Relaxed surfaces of Ca6Hg5Tl (Immm)

Miller indices refer to the conventional cell with roughly a = 5.4 Å, b = 7.6 Å, c = 16.2 Å. A slab's termination, or an adsorbate's site, needn't be the most stable one. Unless it was free, the lattice is the bulk crystal's, which may come from another functional.

A (001) slab (6 Ca, 5 Hg and 1 Tl atoms), relaxed in RPBE:
12
Lattice="5.4832 0 0 0 7.7916 0 0 0 20.5608" pbc="T T F"
Hg 2.742 0 7.555
Ca 0 1.974 7.573
Hg 2.742 3.896 7.585
Ca 0 5.818 7.573
Tl 0 0 10.28
Ca 2.742 1.983 10.28
Hg 0 3.896 10.28
Ca 2.742 5.808 10.28
Hg 2.742 0 13.005
Ca 0 1.974 12.988
Hg 2.742 3.896 12.975
Ca 0 5.818 12.988

A (001) slab with H added as an adsorbate (6 Ca, 1 H, 5 Hg and 1 Tl atoms), relaxed in RPBE with the first 8 atoms held:
13
Lattice="5.4832 0 0 0 7.7916 0 0 0 20.5608" pbc="T T F"
Hg 2.742 0 6.305
Ca 0 1.974 6.323
Hg 2.742 3.896 6.335
Ca 0 5.818 6.323
Tl 0 0 9.03
Ca 2.742 1.983 9.03
Hg 0 3.896 9.03
Ca 2.742 5.808 9.03
Hg 2.735 3.896 11.546
Hg 2.738 0 11.753
Ca 5.48 2.056 11.89
Ca 5.48 5.736 11.89
H 5.476 3.896 13.086

A (001) slab with H added as an adsorbate (6 Ca, 1 H, 5 Hg and 1 Tl atoms), relaxed in RPBE with the first 8 atoms held:
13
Lattice="5.4832 0 0 0 7.7916 0 0 0 20.5608" pbc="T T F"
Hg 2.742 0 6.305
Ca 0 1.974 6.323
Hg 2.742 3.896 6.335
Ca 0 5.818 6.323
Tl 0 0 9.03
Ca 2.742 1.983 9.03
Hg 0 3.896 9.03
Ca 2.742 5.808 9.03
H 2.412 1.96 11.319
Ca 0.132 1.968 11.697
Hg 2.853 4.029 11.74
Ca 0.055 5.84 11.781
Hg 2.849 7.658 11.89

A (001) slab with OH added as an adsorbate (6 Ca, 1 H, 5 Hg, 1 O and 1 Tl atoms), relaxed in RPBE with the first 8 atoms held:
14
Lattice="5.4832 0 0 0 7.7916 0 0 0 20.5608" pbc="T T F"
Hg 2.742 0 6.305
Ca 0 1.974 6.323
Hg 2.742 3.896 6.335
Ca 0 5.818 6.323
Tl 0 0 9.03
Ca 2.742 1.983 9.03
Hg 0 3.896 9.03
Ca 2.742 5.808 9.03
Hg 2.756 0 11.415
Hg 2.768 3.894 11.773
Ca 0.02 1.83 12.004
Ca 0.02 5.959 12.002
O 5.455 7.789 13.334
H 5.106 7.79 14.238

A (123) slab (24 Ca, 20 Hg and 4 Tl atoms), relaxed in r2SCAN+rVV10:
48
Lattice="9.1695 0 0 0.0393 12.9744 0 0 0 23.0269" pbc="T T F"
Ca 2.34 3.265 7.413
Ca 8.415 5.409 7.428
Tl 2.314 0.004 7.512
Ca 5.388 1.123 7.494
Ca 5.365 7.589 7.497
Ca 2.298 9.709 7.478
Ca 8.431 11.873 7.481
Hg 8.459 2.151 7.712
Hg 5.352 4.369 7.723
Hg 2.321 6.484 7.717
Hg 8.434 8.627 7.707
Hg 5.334 10.848 7.719
Hg 6.918 6.479 10.048
Hg 3.8 2.16 10.065
Tl 0.793 4.337 10.053
Hg 3.826 8.653 10.075
Hg 0.806 10.829 10.074
Hg 6.929 12.963 10.076
Ca 6.871 3.225 10.233
Ca 0.798 7.599 10.239
Ca 6.891 9.743 10.211
Ca 0.776 1.06 10.263
Ca 3.861 5.411 10.266
Ca 3.853 11.897 10.267
Ca 5.356 1.077 12.76
Ca 2.317 3.231 12.816
Ca 8.411 5.375 12.788
Ca 5.348 7.563 12.761
Ca 2.337 9.749 12.794
Ca 8.433 11.914 12.764
Hg 2.28 0.011 12.951
Hg 8.403 2.145 12.952
Hg 5.383 4.322 12.952
Hg 2.29 6.496 12.979
Tl 8.415 8.638 12.974
Hg 5.409 10.815 12.962
Hg 3.875 2.126 15.308
Hg 0.775 4.347 15.32
Hg 6.888 6.49 15.31
Hg 3.857 8.606 15.304
Hg 0.75 10.824 15.314
Ca 0.777 1.101 15.546
Ca 6.911 3.265 15.549
Ca 3.844 5.385 15.53
Ca 3.821 11.852 15.533
Tl 6.894 12.97 15.515
Ca 0.794 7.565 15.599
Ca 6.869 9.71 15.614

A (001) slab (12 Ca, 10 Hg and 2 Tl atoms), relaxed in r2SCAN+rVV10:
24
Lattice="5.2855 0 0 0 7.5228 0 0 0 28.2964" pbc="T T F"
Ca 0 1.897 7.468
Ca 0 5.625 7.468
Hg 2.643 0 7.672
Hg 2.643 3.761 7.659
Tl 0 0 10.104
Hg 0 3.761 10.133
Ca 2.643 1.915 10.2
Ca 2.643 5.608 10.2
Hg 2.643 0 12.837
Ca 0 1.895 12.825
Hg 2.643 3.761 12.837
Ca 0 5.628 12.825
Hg 0 0 15.459
Ca 2.643 1.867 15.471
Hg 0 3.761 15.46
Ca 2.643 5.656 15.471
Ca 0 1.846 18.096
Ca 0 5.677 18.096
Hg 2.643 0 18.164
Tl 2.643 3.761 18.193
Hg 0 0 20.637
Hg 0 3.761 20.624
Ca 2.643 1.864 20.829
Ca 2.643 5.659 20.829

A (125) slab (30 Ca, 25 Hg and 5 Tl atoms), relaxed in r2SCAN+rVV10:
60
Lattice="11.8301 0 0 -4.6924 12.0962 0 0 0 25.3643" pbc="T T F"
Ca 4.026 2.93 7.568
Ca 1.647 8.966 7.587
Hg 3.059 5.982 7.759
Hg 0.768 12.048 7.751
Ca 7.722 2.044 8.139
Ca 5.329 8.027 8.21
Tl 4.093 11.03 8.247
Hg 6.419 4.938 8.435
Ca 11.296 0.941 8.931
Ca 8.931 6.969 8.932
Hg 10.021 3.936 9.197
Hg 7.65 9.973 9.177
Ca 0.62 5.927 9.69
Ca -1.707 11.946 9.68
Hg 1.817 2.945 9.787
Hg -0.543 8.959 9.8
Tl 5.336 2.116 10.439
Hg 2.971 8.162 10.443
Ca 4.171 5.134 10.552
Ca 1.808 11.121 10.586
Hg 8.866 1.15 11.046
Hg 6.538 7.214 11.062
Ca 7.71 4.18 11.28
Ca 5.328 10.217 11.28
Hg 0.608 0.196 11.849
Hg -1.738 6.264 11.863
Ca -0.612 3.159 11.985
Ca -2.955 9.249 11.951
Ca 2.942 2.254 12.688
Tl 1.779 5.309 12.682
Ca 0.616 8.365 12.677
Hg -0.567 11.357 12.682
Ca 6.513 1.369 13.413
Ca 4.17 7.459 13.38
Hg 5.296 4.354 13.501
Hg 2.949 10.422 13.516
Ca 10.06 0.401 14.085
Ca 7.678 6.438 14.084
Hg 8.849 3.404 14.303
Hg 6.521 9.468 14.318
Ca -0.613 5.485 14.813
Ca -2.942 11.593 14.778
Hg 0.586 2.456 14.921
Tl -1.778 8.502 14.926
Hg 4.101 1.659 15.565
Hg 1.741 7.674 15.577
Ca 2.938 4.691 15.674
Ca 0.572 10.768 15.684
Hg 7.738 0.645 16.187
Hg 5.366 6.682 16.168
Ca 6.456 3.649 16.432
Ca 4.092 9.677 16.434
Hg 8.968 5.68 16.93
Tl 6.602 11.684 17.118
Ca 10.059 2.591 17.155
Ca 7.665 8.574 17.225
Hg 0.498 4.636 17.606
Hg -1.903 10.667 17.613
Ca 1.91 1.652 17.777
Ca -0.469 7.688 17.796

A (121) slab (24 Ca, 20 Hg and 4 Tl atoms), relaxed in r2SCAN+rVV10:
48
Lattice="9.1695 0 0 -3.037 11.4337 0 0 0 26.0697" pbc="T T F"
Ca 3.771 1.435 7.576
Ca 6.892 7.114 7.563
Hg 5.017 4.478 7.811
Hg -1.03 10.182 7.819
Ca 1.99 4.778 8.446
Ca 5.111 10.52 8.364
Tl 3.829 7.545 8.462
Hg 0.822 1.791 8.676
Ca 6.942 2.561 9.392
Ca 0.821 8.234 9.47
Hg 2.304 11.118 9.611
Hg -0.793 5.39 9.662
Hg 3.767 2.822 10.473
Hg 6.813 8.534 10.451
Ca 5.329 5.681 10.665
Ca -0.733 11.389 10.669
Tl 8.366 0.389 11.395
Hg 2.264 6.1 11.429
Ca 0.769 3.276 11.557
Ca 3.804 8.962 11.564
Ca 5.33 0.837 12.545
Hg 6.894 3.611 12.454
Ca -0.757 6.568 12.543
Hg 0.804 9.332 12.491
Ca 3.8 4.008 13.524
Ca -2.319 9.71 13.526
Hg 2.236 1.234 13.616
Hg 5.289 6.946 13.578
Ca 8.362 1.569 14.513
Ca 2.289 7.317 14.506
Hg 3.829 10.178 14.64
Tl 0.765 4.456 14.675
Ca 6.826 4.889 15.401
Ca 0.765 10.598 15.404
Hg 5.363 2.023 15.597
Hg -0.72 7.744 15.619
Hg -2.284 10.888 16.408
Hg 3.789 5.161 16.458
Ca 5.272 8.044 16.599
Ca 2.188 2.283 16.678
Hg 8.308 3.053 17.393
Ca 7.14 0.066 17.624
Tl 2.264 8.733 17.608
Ca 0.982 5.758 17.706
Hg 4.113 0.367 18.259
Hg 7.124 6.096 18.25
Ca 5.359 3.41 18.493
Ca -0.799 9.164 18.507

A (134) slab (36 Ca, 30 Hg and 6 Tl atoms), relaxed in r2SCAN+rVV10 with the first 26 atoms held:
72
Lattice="9.1695 0 0 -1.4841 17.4875 0 0 0 26.6774" pbc="T T F"
Ca 2.27 11.349 11.298
Hg -0.755 10.299 11.445
Ca 5.351 9.223 11.623
Hg 2.275 8.16 11.761
Ca 8.369 7.097 11.899
Hg 5.305 6.021 12.077
Ca 2.281 4.971 12.224
Hg 8.408 3.888 12.436
Ca 5.345 2.826 12.581
Tl 2.256 1.748 12.745
Ca 8.336 0.669 12.909
Hg 3.789 17.095 13.054
Ca 0.747 16.012 13.265
Hg 6.892 14.962 13.412
Ca 3.828 13.886 13.591
Hg 0.752 12.823 13.728
Ca 6.846 11.76 13.866
Hg 3.782 10.684 14.045
Ca 0.757 9.634 14.191
Hg 6.885 8.551 14.403
Ca 3.822 7.489 14.548
Tl 0.732 6.411 14.712
Ca 6.812 5.332 14.876
Hg 3.75 4.271 15.021
Ca 0.707 3.188 15.233
Hg 6.852 2.138 15.379
Hg 2.227 0.806 7.674
Ca 6.672 17.39 7.728
Ca 0.628 15.151 7.93
Hg 3.697 16.234 7.983
Ca 3.802 13.083 8.219
Hg 6.791 14.258 8.313
Ca 6.906 11.003 8.633
Hg 0.776 12.049 8.663
Tl 3.853 9.898 8.76
Ca 0.758 8.824 8.969
Ca 3.801 6.676 9.29
Hg 6.857 7.8 9.275
Ca 6.865 4.524 9.608
Hg 0.743 5.663 9.597
Ca 0.745 2.451 9.942
Hg 3.792 3.495 9.861
Hg 6.859 1.373 10.13
Ca 3.843 0.335 10.273
Hg -0.775 16.661 10.474
Tl 2.243 14.565 10.727
Ca 5.338 15.633 10.673
Hg 5.28 12.388 11.024
Ca -0.829 13.475 10.988
Ca 3.802 1.062 15.517
Ca 5.37 16.405 15.79
Hg -0.757 17.485 15.765
Hg 2.305 15.389 16.047
Ca -0.764 14.289 16.092
Ca 2.287 12.136 16.534
Hg 5.37 13.176 16.483
Ca 5.274 9.982 16.83
Tl -0.759 11 16.766
Hg 2.211 8.893 16.851
Hg 5.294 6.742 17.201
Ca 8.323 7.851 17.257
Hg 8.341 4.645 17.522
Ca 2.25 5.735 17.539
Hg 2.239 2.548 17.837
Ca 5.295 3.588 17.813
Hg 5.364 0.37 18.122
Ca 8.372 1.495 18.183
Ca 0.832 16.944 18.526
Hg 0.82 13.849 18.736
Tl 6.943 15.766 18.686
Ca 3.899 14.749 18.794
Ca 7.118 12.606 19.101

A (211) slab (30 Ca, 25 Hg and 5 Tl atoms), relaxed in r2SCAN+rVV10 with the first 22 atoms held:
60
Lattice="9.1695 0 0 1.4744 13.9674 0 0 0 27.1125" pbc="T T F"
Ca 0.785 3.44 11.414
Hg 8.408 0.58 11.609
Ca 8.336 11.688 11.805
Hg 6.828 8.814 12.016
Ca 5.317 5.995 12.213
Hg 3.848 3.12 12.436
Ca 2.314 0.267 12.634
Tl 2.256 11.346 12.841
Ca 9.892 8.458 13.048
Hg 8.359 5.605 13.246
Ca 6.89 2.73 13.469
Hg 6.852 13.879 13.666
Ca 5.345 11.004 13.877
Hg 3.799 8.145 14.072
Ca 2.252 5.285 14.268
Hg 0.745 2.41 14.479
Ca 9.877 13.559 14.676
Hg 8.408 10.684 14.899
Ca 6.875 7.831 15.097
Tl 5.342 4.943 15.304
Ca 3.809 2.054 15.511
Hg 3.75 13.169 15.709
Ca 5.262 13.157 7.703
Hg 5.463 1.837 7.854
Tl 3.916 10.231 7.982
Ca 2.266 7.48 8.146
Ca 8.576 1.642 8.459
Hg 0.788 4.568 8.541
Ca 6.991 9.881 8.887
Hg 8.286 12.841 8.862
Ca 3.811 4.146 9.291
Hg 5.257 7.098 9.288
Hg 2.314 1.251 9.566
Ca 2.188 12.351 9.724
Hg 9.952 9.517 9.989
Tl 6.921 3.836 10.166
Ca 8.363 6.685 10.211
Ca 5.341 0.93 10.689
Hg 5.281 12.016 10.68
Ca 3.817 9.179 11.049
Hg 2.288 6.336 11.172
Ca 2.251 10.302 15.88
Hg 9.884 7.453 16.167
Ca 8.425 4.555 16.258
Hg 6.844 1.741 16.565
Ca 6.849 12.81 16.657
Hg 5.271 9.995 16.9
Ca 3.851 7.19 17.194
Hg 2.304 4.307 17.306
Ca 0.837 1.421 17.604
Tl 9.961 12.409 17.875
Hg 6.937 6.626 18.024
Ca 8.199 9.623 18.036
Hg 3.903 0.913 18.439
Ca 5.186 3.881 18.461
Hg 2.094 9.285 18.765
Ca 3.851 12.041 18.786
Ca 0.741 6.28 19.142
Hg 8.213 3.521 19.171
Ca 6.85 0.583 19.531

A (103) slab (18 Ca, 15 Hg and 3 Tl atoms), relaxed in r2SCAN+rVV10 with the first 12 atoms held:
36
Lattice="7.5228 0 0 -3.7614 11.2162 0 0 0 24.4123" pbc="T T F"
Ca -1.864 11.203 11.249
Ca 1.864 11.203 11.249
Ca 1.918 3.744 11.268
Ca 5.605 3.744 11.268
Ca -1.897 7.502 11.286
Ca 1.897 7.502 11.286
Tl 0 1.876 13.137
Hg 3.761 1.876 13.137
Hg 0 5.588 13.11
Hg 3.761 5.598 13.12
Hg 0 9.37 13.153
Hg 3.761 9.38 13.164
Ca 1.885 0.004 7.624
Ca 5.638 0.004 7.624
Ca 1.906 3.725 7.607
Ca 5.617 3.725 7.607
Ca -1.902 7.5 7.596
Ca 1.902 7.5 7.596
Hg 3.761 1.87 9.343
Hg 3.761 5.628 9.333
Hg 0 9.325 9.337
Hg 3.761 9.355 9.345
Hg 0 1.885 9.381
Tl 0 5.615 9.355
Ca -1.882 7.485 14.956
Ca 1.882 7.485 14.956
Ca -1.864 11.205 15.036
Ca 1.864 11.205 15.036
Ca 1.894 3.759 15.071
Ca 5.629 3.759 15.071
Hg 0 1.782 16.843
Hg 0 5.732 16.84
Hg 3.761 5.778 16.816
Hg 0 9.257 16.826
Hg 3.761 1.854 16.88
Tl 3.761 9.287 16.988

A (112) slab (18 Ca, 15 Hg and 3 Tl atoms), relaxed in r2SCAN+rVV10 with the first 14 atoms held:
36
Lattice="9.1695 0 0 1.5626 9.0602 0 0 0 26.132" pbc="T T F"
Ca 6.879 8.093 11.027
Hg 8.359 0.1 11.307
Ca 2.252 1.12 11.638
Tl 5.342 2.162 11.958
Ca 8.431 3.205 12.279
Hg 2.324 4.224 12.609
Ca 5.366 5.292 12.889
Hg 8.391 6.301 13.213
Ca 2.285 7.348 13.519
Hg 5.361 8.365 13.857
Ca 6.875 0.322 14.194
Hg 0.769 1.369 14.501
Ca 3.793 2.379 14.825
Hg 6.836 3.446 15.104
Hg 2.194 5.946 7.749
Ca 5.505 6.792 7.888
Tl 8.539 7.885 8.184
Ca 2.404 9.019 8.488
Hg 3.902 0.775 8.911
Ca 6.89 2.006 9.019
Hg 0.732 3.009 9.49
Ca 3.76 3.956 9.707
Hg 6.856 5.012 10.065
Ca 9.9 6.035 10.453
Hg 3.866 7.089 10.696
Ca 9.897 4.474 15.33
Tl 3.842 5.536 15.891
Ca 6.961 6.587 16.143
Hg 10.005 7.565 16.31
Ca 3.89 8.674 16.727
Hg 5.338 0.65 16.883
Ca 8.371 1.449 17.369
Hg 2.171 2.757 17.519
Ca 5.238 3.576 18.005
Hg 8.314 4.445 18.025
Ca 1.927 5.765 18.517

A (101) slab (36 Ca, 30 Hg and 6 Tl atoms), relaxed in r2SCAN+rVV10:
72
Lattice="7.5228 0 0 0 16.725 0 0 0 30.0638" pbc="T T F"
Ca 1.859 0.247 7.576
Ca 5.664 0.247 7.576
Hg 3.761 2.537 8.576
Hg 0 2.55 8.578
Hg 3.761 10.592 8.551
Hg 0 10.658 8.566
Ca 1.885 5.047 9.119
Ca 5.638 5.047 9.119
Ca 1.86 13.293 9.137
Ca 5.663 13.293 9.137
Tl 0 7.612 9.839
Hg 0 15.806 9.837
Tl 3.761 15.817 9.842
Hg 3.761 7.561 10.075
Ca 1.87 1.662 10.947
Ca 5.653 1.662 10.947
Ca 1.882 10.022 10.966
Ca 5.641 10.022 10.966
Hg 0 4.227 11.599
Hg 3.761 4.206 11.576
Hg 0 12.59 11.69
Hg 3.761 12.592 11.714
Ca 1.906 6.66 12.52
Ca 5.617 6.66 12.52
Ca 1.846 15.078 12.466
Ca 5.677 15.078 12.466
Hg 0 9.102 13.387
Hg 3.761 9.151 13.387
Hg 0 0.839 13.453
Hg 3.761 0.813 13.453
Ca 1.899 3.358 14.16
Ca 5.624 3.358 14.16
Ca 1.858 11.689 14.183
Ca 5.664 11.689 14.183
Hg 0 14.208 14.972
Tl 3.761 14.206 14.961
Tl 0 5.871 15.103
Hg 3.761 5.869 15.092
Ca 1.903 8.388 15.881
Ca 5.62 8.388 15.881
Ca 1.862 16.719 15.903
Ca 5.661 16.719 15.903
Hg 0 2.539 16.611
Hg 3.761 2.512 16.611
Hg 0 10.926 16.677
Hg 3.761 10.975 16.677
Ca 1.856 13.417 17.544
Ca 5.667 13.417 17.544
Ca 1.916 4.999 17.598
Ca 5.607 4.999 17.598
Hg 0 7.484 18.349
Hg 3.761 7.487 18.374
Hg 3.761 15.849 18.465
Hg 0 15.871 18.488
Ca 1.891 1.689 19.117
Ca 5.632 1.689 19.117
Ca 1.879 10.054 19.098
Ca 5.644 10.054 19.098
Hg 0 12.515 19.988
Tl 0 4.26 20.222
Hg 3.761 4.27 20.227
Tl 3.761 12.465 20.224
Ca 1.902 6.784 20.927
Ca 5.621 6.784 20.927
Ca 1.877 15.029 20.945
Ca 5.646 15.029 20.945
Hg 0 0.814 21.488
Hg 3.761 0.801 21.486
Hg 3.761 9.418 21.498
Hg 0 9.485 21.512
Ca 1.903 3.104 22.488
Ca 5.62 3.104 22.488

A (211) slab (30 Ca, 25 Hg and 5 Tl atoms), relaxed in r2SCAN+rVV10 with the first 22 atoms held:
60
Lattice="9.1695 0 0 1.4744 13.9674 0 0 0 27.14" pbc="T T F"
Ca 9.892 8.458 11.411
Hg 8.359 5.605 11.609
Ca 6.89 2.73 11.833
Hg 6.852 13.879 12.029
Ca 5.345 11.004 12.241
Hg 3.799 8.145 12.436
Ca 2.252 5.285 12.632
Hg 0.745 2.41 12.843
Ca 9.877 13.559 13.04
Hg 8.408 10.684 13.263
Ca 6.875 7.831 13.461
Tl 5.342 4.943 13.668
Ca 3.809 2.054 13.874
Hg 3.75 13.169 14.072
Ca 2.281 10.294 14.296
Hg 9.938 7.475 14.492
Ca 8.431 4.601 14.704
Hg 6.885 1.741 14.899
Ca 6.812 12.849 15.095
Hg 5.305 9.975 15.306
Ca 3.793 7.156 15.503
Hg 2.324 4.281 15.726
Ca 3.752 4.224 7.748
Hg 5.436 6.886 7.859
Ca 2.248 12.544 8.135
Hg 2.443 1.312 8.18
Ca 8.536 6.725 8.494
Hg 10.025 9.599 8.523
Tl 6.855 3.874 8.695
Ca 5.486 0.929 8.892
Ca 3.884 9.204 9.272
Hg 5.218 12.155 9.295
Hg 2.306 6.339 9.566
Ca 0.712 3.425 9.766
Hg 8.427 0.553 9.999
Ca 8.294 11.654 10.157
Hg 6.893 8.816 10.291
Ca 5.334 6.011 10.676
Hg 3.882 3.148 10.751
Ca 2.33 0.297 11.081
Tl 2.276 11.366 11.189
Ca 0.771 1.426 15.871
Tl 9.869 12.503 16.161
Ca 8.352 9.586 16.262
Hg 6.8 6.728 16.571
Ca 5.352 3.861 16.696
Hg 3.794 1.063 16.933
Ca 3.852 12.208 17.195
Hg 2.254 9.337 17.34
Ca 0.805 6.434 17.579
Hg 8.429 3.528 17.745
Hg 6.931 11.708 18.041
Ca 6.745 0.739 18.08
Ca 5.199 8.936 18.439
Tl 3.838 5.973 18.616
Hg 0.607 0.318 18.794
Ca 2.248 3.111 18.796
Hg 8.247 8.536 19.164
Ca 9.89 11.327 19.197
Ca 6.891 5.573 19.539
